Relaxed structures: MnCr2O8

Sheets with different numbers of (0001) layers were taken from layered MnCr2O8, stacked as in the bulk. Indices refer to the conventional cell of the ordered crystal (P-3). Each sheet stands free in vacuum, and its atoms and in-plane lattice relaxed.

MnCr2O8 (P-3), spin-polarized, relaxed in rVV10:
{"group": "P-3", "cell": {"a": 5.087, "c": 6.56}, "sites": [["Cr", "2d", "1/3", "2/3", 0.2516], ["Mn", "1a", 0, 0, 0], ["O", "2d", "1/3", "2/3", 0.494], ["O", "6g", 0.0552, 0.3246, 0.168]]}

A sheet of MnCr2O8 (P-3), 1 layer, spin-polarized, relaxed in r2SCAN+rVV10:
11
Lattice="4.9413 0 0 -2.4706 4.2793 0 0 0 19.4805" pbc="T T F"
O 2.471 1.426 6.549
Cr 2.471 1.426 8.106
O 1.5 0.172 8.644
O 4.042 1.213 8.644
O 1.87 2.894 8.644
Mn 0 0 9.74
O 0.601 1.385 10.837
O -1.571 3.066 10.837
O 0.97 4.107 10.837
Cr 0 2.853 11.374
O 0 2.853 12.931

A sheet of MnCr2O8 (P-3), 1 layer, spin-polarized, relaxed in rVV10:
11
Lattice="5.0355 0 0 -2.5177 4.3609 0 0 0 19.4805" pbc="T T F"
O 2.518 1.454 6.5
Cr 2.518 1.454 8.082
O 1.515 0.2 8.63
O 4.105 1.212 8.63
O 1.933 2.949 8.63
Mn 0 0 9.74
O 0.584 1.412 10.85
O -1.587 3.149 10.85
O 1.003 4.161 10.85
Cr 0 2.907 11.398
O 0 2.907 12.981

A sheet of MnCr2O8 (P-3), 2 layers, spin-polarized, relaxed in r2SCAN+rVV10:
22
Lattice="4.9592 0 0 -2.4796 4.2948 0 0 0 26.0403" pbc="T T F"
O 2.48 1.432 6.522
Cr 2.48 1.432 8.079
O 1.501 0.183 8.614
O 4.05 1.208 8.614
O 1.888 2.903 8.614
Mn 0 0 9.708
O 0.585 1.393 10.803
O -1.566 3.092 10.803
O 0.981 4.105 10.803
Cr 0 2.863 11.343
O 0 2.863 12.906
O 2.48 1.432 13.134
Cr 2.48 1.432 14.698
O 1.499 0.19 15.238
O 4.045 1.203 15.238
O 1.895 2.902 15.238
Mn 0 0 16.332
O 0.591 1.391 17.426
O -1.57 3.087 17.426
O 0.979 4.111 17.426
Cr 0 2.863 17.961
O 0 2.863 19.518

A sheet of MnCr2O8 (P-3), 2 layers, spin-polarized, relaxed in rVV10:
22
Lattice="5.058 0 0 -2.529 4.3804 0 0 0 26.0403" pbc="T T F"
O 2.529 1.46 6.474
Cr 2.529 1.46 8.056
O 1.515 0.214 8.602
O 4.115 1.205 8.602
O 1.957 2.961 8.602
Mn 0 0 9.708
O 0.563 1.421 10.815
O -1.58 3.182 10.815
O 1.017 4.158 10.815
Cr 0 2.92 11.366
O 0 2.92 12.955
O 2.529 1.46 13.085
Cr 2.529 1.46 14.674
O 1.512 0.223 15.225
O 4.109 1.198 15.225
O 1.966 2.96 15.225
Mn 0 0 16.332
O 0.572 1.419 17.438
O -1.586 3.175 17.438
O 1.014 4.166 17.438
Cr 0 2.92 17.984
O 0 2.92 19.567
